Relaxed structures from a DFT study of the reaction O-H* + RuCp2 → O-Ru(C5H5)* + CpH (first ligand exchange) on hydroxylated monoclinic HfO2(-111), with 2.3 terminal OH and 2.3 bridging OH per nm²

They can include metastable forms and reference structures, such as a clean host or a free molecule. Learned potentials proposed many of the starting structures, and made any amorphous part.

A slab (C5H16Hf36O78Ru), relaxed in r2SCAN+rVV10 with the first 45 atoms held:
136
Lattice="11.8704 0 0 -4.9449 11.0328 0 0 0 30" pbc="T T F"
H 5.751 0.775 6.004
H 0.148 4.439 6
H 6.411 8.122 6.001
O 6.536 0.742 6.556
O 0.933 4.409 6.553
O 7.196 8.091 6.554
H 7.313 2.317 6.789
H 1.708 5.995 6.787
H -3.897 9.674 6.787
O 7.827 3.063 7.194
O 2.221 6.74 7.193
O -3.384 10.418 7.194
O 10.59 0.437 7.717
O 4.985 4.115 7.717
O -0.62 7.793 7.717
O 4.18 0.523 7.891
O -1.425 4.201 7.891
O 4.84 7.878 7.891
O 1.743 1.992 8.309
Hf 9.5 2.307 8.263
O 8.008 5.67 8.308
Hf 3.895 5.984 8.263
O 2.403 9.348 8.307
Hf -1.71 9.662 8.263
Hf 6.26 0.164 8.485
O 8.253 0.694 8.528
Hf 3.756 2.563 8.468
Hf 0.655 3.841 8.484
O 2.648 4.372 8.528
Hf -1.849 6.241 8.467
Hf 6.92 7.519 8.484
O -2.957 8.05 8.527
Hf 4.416 9.918 8.467
Hf 0.508 0.409 8.787
Hf 6.774 4.087 8.787
Hf 1.168 7.764 8.787
O 5.817 2.115 9.188
O 0.213 5.793 9.187
O 6.478 9.47 9.187
O -0.555 2.245 9.378
O 5.71 5.923 9.378
O 0.105 9.6 9.378
O 8.502 3.201 9.729
O 2.897 6.879 9.728
O -2.708 10.556 9.728
O 3.705 2.79 10.429
O -1.906 6.451 10.432
O 4.376 10.149 10.44
O 6.624 0.144 10.802
O 1.013 3.837 10.779
O 7.289 7.527 10.793
O 0.201 0.294 10.948
O 6.47 3.978 10.942
O 0.866 7.66 10.95
Hf 5.493 1.977 11.295
Hf -0.104 5.651 11.278
Hf 6.155 9.335 11.295
Hf -0.272 2.288 11.533
Hf 6.003 5.969 11.54
O 4.873 7.775 11.535
O 4.22 0.41 11.552
O -1.391 4.087 11.589
Hf 0.38 9.641 11.597
O 9.63 1.668 11.723
O 4.04 5.369 11.722
O -1.596 9.03 11.697
Hf -2.688 10.863 11.734
Hf 8.504 3.494 11.765
Hf 2.909 7.186 11.762
Hf 8.355 0.107 11.997
Hf 2.771 3.807 11.982
Hf -2.853 7.46 12
O 1.766 1.821 12.32
O 8.029 5.466 12.352
O 2.425 9.155 12.373
O 7.221 1.949 12.527
O 1.634 5.633 12.505
O -3.972 9.319 12.569
O 4.542 2.961 12.841
O -1.074 6.624 12.828
O 5.193 10.255 12.891
O 6.058 6.43 13.535
O -0.263 2.604 13.557
O 0.378 9.941 13.622
O -2.334 10.942 13.836
O 8.774 3.514 13.946
O 3.232 7.223 13.935
O 8.039 0.003 14.096
O 2.439 3.683 14.096
O -3.203 7.332 14.106
Hf 1.485 1.71 14.448
Hf 7.737 5.429 14.542
Hf 2.11 9.056 14.52
Hf -3.507 9.383 14.745
O 0.242 0.161 14.821
Hf 7.566 1.905 14.818
Hf 4.449 3.139 14.834
O 0.05 5.041 14.817
Hf 2.038 5.641 14.804
Hf -1.088 6.834 14.773
Hf 5.176 10.597 14.834
O 5.57 1.368 14.862
Hf -1.268 3.466 15.026
O 6.478 3.8 15.036
O 0.92 7.436 14.977
Hf 5.097 7.221 15.076
O 6.417 8.848 15.147
O -1.482 8.786 15.171
Hf -0.71 10.787 15.203
O 4.182 5.251 15.314
O 9.691 1.571 15.425
O 3.208 1.698 15.595
O -2.323 5.315 15.576
O 3.947 9.051 15.555
O 6.623 6.274 16.05
O 0.422 2.674 16.117
O 1.055 10.023 16.153
H 0.972 3.379 16.502
O -2.607 10.375 16.454
H 1.591 10.759 16.542
O 7.404 1.256 16.747
O 1.937 5.299 16.793
H 1.906 0.104 16.856
Ru 5.577 4.658 16.901
H 8.254 1.174 17.188
H 1.152 5.588 17.265
H 5.401 1.952 17.896
H 3.204 3.537 18.064
C 5.369 2.982 18.214
C 4.216 3.813 18.312
H 7.538 3.405 18.643
C 6.519 3.756 18.602
C 4.636 5.116 18.755
C 6.053 5.059 18.938
H 3.992 5.964 18.926
H 6.684 5.9 19.189

A slab (C5H16Hf36O78Ru), relaxed in r2SCAN+rVV10 with the first 45 atoms held:
136
Lattice="11.8704 0 0 -4.9449 11.0328 0 0 0 30" pbc="T T F"
H 5.751 0.775 6.004
H 0.148 4.439 6
H 6.411 8.122 6.001
O 6.536 0.742 6.556
O 0.933 4.409 6.553
O 7.196 8.091 6.554
H 7.313 2.317 6.789
H 1.708 5.995 6.787
H -3.897 9.674 6.787
O 7.827 3.063 7.194
O 2.221 6.74 7.193
O -3.384 10.418 7.194
O 10.59 0.437 7.717
O 4.985 4.115 7.717
O -0.62 7.793 7.717
O 4.18 0.523 7.891
O -1.425 4.201 7.891
O 4.84 7.878 7.891
O 1.743 1.992 8.309
Hf 9.5 2.307 8.263
O 8.008 5.67 8.308
Hf 3.895 5.984 8.263
O 2.403 9.348 8.307
Hf -1.71 9.662 8.263
Hf 6.26 0.164 8.485
O 8.253 0.694 8.528
Hf 3.756 2.563 8.468
Hf 0.655 3.841 8.484
O 2.648 4.372 8.528
Hf -1.849 6.241 8.467
Hf 6.92 7.519 8.484
O -2.957 8.05 8.527
Hf 4.416 9.918 8.467
Hf 0.508 0.409 8.787
Hf 6.774 4.087 8.787
Hf 1.168 7.764 8.787
O 5.817 2.115 9.188
O 0.213 5.793 9.187
O 6.478 9.47 9.187
O -0.555 2.245 9.378
O 5.71 5.923 9.378
O 0.105 9.6 9.378
O 8.502 3.201 9.729
O 2.897 6.879 9.728
O -2.708 10.556 9.728
O 3.702 2.78 10.433
O -1.905 6.446 10.431
O 4.372 10.141 10.439
O 6.618 0.151 10.792
O 1.011 3.821 10.781
O 7.277 7.519 10.784
O 0.206 0.294 10.945
O 6.468 3.982 10.941
O 0.863 7.656 10.939
Hf 5.494 1.982 11.294
Hf -0.109 5.649 11.286
Hf 6.148 9.331 11.296
Hf -0.268 2.278 11.547
Hf 0.389 9.635 11.538
O 4.217 0.415 11.587
O -1.379 4.088 11.607
Hf 6.003 5.963 11.554
O 4.875 7.77 11.575
O 9.635 1.675 11.706
O 4.027 5.358 11.702
O -1.594 9.036 11.688
Hf -2.698 10.849 11.747
Hf 8.507 3.514 11.768
Hf 2.909 7.17 11.755
Hf 8.365 0.121 11.993
Hf 2.754 3.799 11.989
Hf -2.856 7.459 11.983
O 2.432 9.152 12.346
O 1.774 1.794 12.352
O 8.034 5.486 12.352
O 7.235 1.963 12.499
O 1.624 5.62 12.496
O -3.992 9.303 12.547
O 4.537 2.988 12.848
O -1.058 6.663 12.835
O 5.217 10.291 12.896
O -0.264 2.558 13.579
O 6.011 6.329 13.564
O 0.384 9.929 13.561
O 8.824 3.517 13.927
O 3.178 7.189 13.919
O -2.376 10.891 13.909
O 8.035 0.019 14.075
O 2.419 3.662 14.099
O -3.156 7.37 14.086
Hf 1.487 1.689 14.497
Hf 2.125 9.038 14.48
Hf 7.692 5.435 14.59
O 5.612 1.398 14.754
Hf 7.601 1.948 14.796
Hf 4.499 3.205 14.81
O 0.007 5.072 14.779
Hf 1.998 5.619 14.809
Hf -1.104 6.885 14.787
Hf -3.553 9.309 14.778
O 0.264 0.11 14.943
Hf 5.152 10.593 14.85
Hf -1.266 3.48 15.027
O 6.504 3.776 14.972
O 0.888 7.464 14.982
Hf -0.575 10.842 15.041
Hf 4.985 7.083 15.112
O 6.303 8.803 15.139
O 9.683 1.577 15.445
O 4.071 5.214 15.37
O -1.519 8.93 15.388
O 3.885 9.046 15.481
O 3.269 1.657 15.579
O -2.319 5.35 15.578
O 6.748 6.418 16.033
O 0.435 2.705 16.116
O 1.089 10.072 16.102
H 0.984 3.387 16.544
H 1.61 10.822 16.491
O 7.322 1.358 16.735
O 1.856 5.337 16.808
O -3.66 8.929 16.821
H 8.124 1.351 17.263
H 1.056 5.604 17.266
Ru 6.333 8.116 17.282
H -2.859 8.653 17.268
H 3.548 7.171 17.732
H 4.072 9.827 17.901
C 4.43 7.634 18.16
C 4.696 9.041 18.301
C 5.49 6.944 18.833
H 5.621 5.872 18.853
C 5.891 9.216 19.057
H 6.34 10.16 19.327
C 6.389 7.902 19.385
H 7.29 7.675 19.936

A slab (C5H16Hf36O78Ru), relaxed in r2SCAN+rVV10 with the first 45 atoms held:
136
Lattice="11.8704 0 0 -4.9449 11.0328 0 0 0 30" pbc="T T F"
H 5.751 0.775 6.004
H 0.148 4.439 6
H 6.411 8.122 6.001
O 6.536 0.742 6.556
O 0.933 4.409 6.553
O 7.196 8.091 6.554
H 7.313 2.317 6.789
H 1.708 5.995 6.787
H -3.897 9.674 6.787
O 7.827 3.063 7.194
O 2.221 6.74 7.193
O -3.384 10.418 7.194
O 10.59 0.437 7.717
O 4.985 4.115 7.717
O -0.62 7.793 7.717
O 4.18 0.523 7.891
O -1.425 4.201 7.891
O 4.84 7.878 7.891
O 1.743 1.992 8.309
Hf 9.5 2.307 8.263
O 8.008 5.67 8.308
Hf 3.895 5.984 8.263
O 2.403 9.348 8.307
Hf -1.71 9.662 8.263
Hf 6.26 0.164 8.485
O 8.253 0.694 8.528
Hf 3.756 2.563 8.468
Hf 0.655 3.841 8.484
O 2.648 4.372 8.528
Hf -1.849 6.241 8.467
Hf 6.92 7.519 8.484
O -2.957 8.05 8.527
Hf 4.416 9.918 8.467
Hf 0.508 0.409 8.787
Hf 6.774 4.087 8.787
Hf 1.168 7.764 8.787
O 5.817 2.116 9.188
O 0.213 5.793 9.187
O 6.478 9.47 9.187
O -0.556 2.245 9.378
O 5.71 5.923 9.378
O 0.104 9.6 9.378
O 8.502 3.201 9.728
O 2.897 6.879 9.728
O -2.708 10.556 9.728
O 3.701 2.773 10.432
O -1.906 6.445 10.432
O 4.371 10.137 10.44
O 6.618 0.148 10.793
O 1.008 3.822 10.779
O 7.277 7.519 10.786
O 0.206 0.293 10.945
O 6.469 3.981 10.941
O 0.863 7.655 10.938
Hf 5.495 1.98 11.293
Hf -0.113 5.65 11.289
Hf 6.149 9.332 11.296
Hf -0.27 2.277 11.547
Hf 0.387 9.633 11.539
O 4.218 0.415 11.593
O -1.381 4.089 11.611
Hf 6.003 5.961 11.553
O 4.878 7.769 11.581
O 9.632 1.674 11.703
O 4.028 5.357 11.693
O -1.597 9.039 11.685
Hf -2.699 10.853 11.748
Hf 8.507 3.513 11.769
Hf 2.91 7.169 11.754
Hf 8.364 0.119 11.993
Hf 2.756 3.796 11.979
Hf -2.854 7.46 11.986
O 2.431 9.148 12.349
O 1.77 1.796 12.352
O 8.032 5.487 12.356
O 7.234 1.96 12.498
O 1.626 5.619 12.492
O -3.992 9.303 12.551
O 4.544 2.995 12.843
O -1.054 6.679 12.838
O 5.217 10.292 12.896
O -0.275 2.546 13.576
O 5.998 6.307 13.569
O 0.381 9.918 13.562
O 8.812 3.515 13.929
O 3.177 7.177 13.917
O -2.38 10.895 13.912
O 8.028 0.014 14.075
O 2.432 3.664 14.08
O -3.159 7.366 14.09
Hf 1.473 1.697 14.507
Hf 2.121 9.032 14.482
Hf 7.691 5.433 14.593
O 5.604 1.4 14.742
O -0.005 5.066 14.721
Hf 7.597 1.946 14.793
Hf 4.497 3.206 14.804
Hf 1.973 5.604 14.792
Hf -1.104 6.879 14.798
Hf -3.552 9.309 14.775
Hf 5.149 10.593 14.851
O 0.262 0.107 14.952
Hf -1.268 3.477 15.031
O 6.495 3.778 14.98
O 0.896 7.45 15.01
Hf -0.579 10.842 15.037
Hf 4.98 7.084 15.108
O 6.301 8.798 15.137
O 9.672 1.569 15.441
O 4.047 5.23 15.435
O -1.519 8.932 15.382
O 3.882 9.043 15.481
O 3.269 1.667 15.579
O -2.319 5.347 15.577
O 6.74 6.418 16.038
O 0.422 2.718 16.099
O 1.087 10.074 16.098
H 0.931 3.471 16.498
H 1.607 10.823 16.489
O 7.308 1.365 16.735
O 1.695 5.041 16.737
O -3.654 8.913 16.816
H 2.503 4.954 17.249
H 8.108 1.365 17.267
Ru 6.335 8.123 17.278
H -2.856 8.625 17.263
H 3.499 7.355 17.736
H 4.173 9.953 17.934
C 4.415 7.74 18.165
C 4.758 9.13 18.315
H 5.514 5.906 18.832
C 5.439 6.984 18.822
C 5.965 9.227 19.064
H 6.472 10.142 19.331
C 6.394 7.886 19.378
H 7.281 7.604 19.924

A slab (C5H16Hf36O78Ru), relaxed in r2SCAN+rVV10 with the first 45 atoms held:
136
Lattice="11.8704 0 0 -4.9449 11.0328 0 0 0 30" pbc="T T F"
H 5.751 0.775 6.004
H 0.148 4.439 6
H 6.411 8.122 6.001
O 6.536 0.742 6.556
O 0.933 4.409 6.553
O 7.196 8.091 6.554
H 7.313 2.317 6.789
H 1.708 5.995 6.787
H -3.897 9.674 6.787
O 7.827 3.063 7.194
O 2.221 6.74 7.193
O -3.384 10.418 7.194
O 10.59 0.437 7.717
O 4.985 4.115 7.717
O -0.62 7.793 7.717
O 4.18 0.523 7.891
O -1.425 4.201 7.891
O 4.84 7.878 7.891
O 1.743 1.992 8.309
Hf 9.5 2.307 8.263
O 8.008 5.67 8.308
Hf 3.895 5.984 8.263
O 2.403 9.348 8.307
Hf -1.71 9.662 8.263
Hf 6.26 0.164 8.485
O 8.253 0.694 8.528
Hf 3.756 2.563 8.468
Hf 0.655 3.841 8.484
O 2.648 4.372 8.528
Hf -1.849 6.241 8.467
Hf 6.92 7.519 8.484
O -2.957 8.05 8.527
Hf 4.416 9.918 8.467
Hf 0.508 0.409 8.787
Hf 6.774 4.087 8.787
Hf 1.168 7.764 8.787
O 5.817 2.116 9.188
O 0.213 5.793 9.187
O 6.478 9.47 9.187
O -0.556 2.245 9.378
O 5.71 5.923 9.378
O 0.104 9.6 9.378
O 8.502 3.201 9.728
O 2.897 6.879 9.728
O -2.708 10.556 9.728
O 3.708 2.783 10.426
O -1.911 6.453 10.434
O 4.373 10.137 10.443
O 6.624 0.141 10.8
O 1.006 3.84 10.773
O 7.287 7.526 10.805
O 0.199 0.29 10.948
O 6.471 3.978 10.94
O 0.863 7.664 10.946
Hf 5.499 1.972 11.288
Hf -0.113 5.656 11.281
Hf 6.156 9.336 11.298
Hf -0.271 2.284 11.537
Hf 5.998 5.966 11.547
O 4.222 0.414 11.556
O -1.39 4.085 11.588
O 4.88 7.771 11.56
Hf 0.377 9.642 11.599
O 9.631 1.659 11.713
O 4.037 5.37 11.71
O -1.598 9.036 11.696
Hf -2.69 10.87 11.737
Hf 8.51 3.483 11.758
Hf 2.906 7.19 11.758
Hf 8.354 0.101 12.004
Hf 2.758 3.811 11.96
Hf -2.849 7.469 12.01
O 1.766 1.823 12.31
O 8.027 5.458 12.356
O 2.418 9.155 12.375
O 7.227 1.941 12.515
O 1.632 5.644 12.493
O -3.969 9.324 12.578
O 4.543 2.976 12.83
O -1.075 6.641 12.835
O 5.193 10.254 12.894
O -0.265 2.582 13.558
O 6.031 6.359 13.572
O 0.372 9.946 13.625
O -2.332 10.96 13.841
O 8.81 3.509 13.923
O 3.23 7.224 13.923
O 2.436 3.689 14.045
O -3.216 7.319 14.11
O 3.089 11.025 14.106
Hf 1.498 1.728 14.46
Hf 7.751 5.37 14.5
Hf 2.098 9.056 14.522
O 0.244 0.151 14.826
Hf 7.564 1.916 14.813
Hf 4.501 3.227 14.782
O 0.022 5.036 14.758
Hf 2.008 5.622 14.785
Hf -1.101 6.833 14.789
Hf -3.516 9.384 14.75
Hf 5.18 10.577 14.84
O 5.569 1.391 14.854
O 6.504 3.774 14.937
Hf -1.253 3.452 15.04
O 0.917 7.434 14.992
Hf 5.037 7.167 15.085
O -1.497 8.794 15.173
O 6.407 8.811 15.156
Hf -0.711 10.827 15.196
O 9.681 1.55 15.431
O 4.074 5.273 15.382
O 3.247 1.774 15.58
O -2.338 5.298 15.584
O 3.938 9.02 15.56
O 0.434 2.684 16.103
O 6.669 6.273 16.11
O 1.055 10.05 16.153
O -2.592 10.423 16.447
H 0.955 3.434 16.489
H 1.571 10.785 16.557
O 1.748 5.016 16.725
O 7.368 1.413 16.791
H 1.916 0.147 16.853
H 8.235 1.312 17.197
H 2.574 4.98 17.213
H 4.238 3.657 17.887
Ru 6.346 5.581 17.859
H 6.716 2.855 18.507
C 4.93 4.19 18.527
C 6.237 3.744 18.898
H 3.817 6.073 19.059
C 4.701 5.459 19.157
C 6.803 4.724 19.771
C 5.863 5.778 19.931
H 7.804 4.706 20.176
H 6.02 6.688 20.49
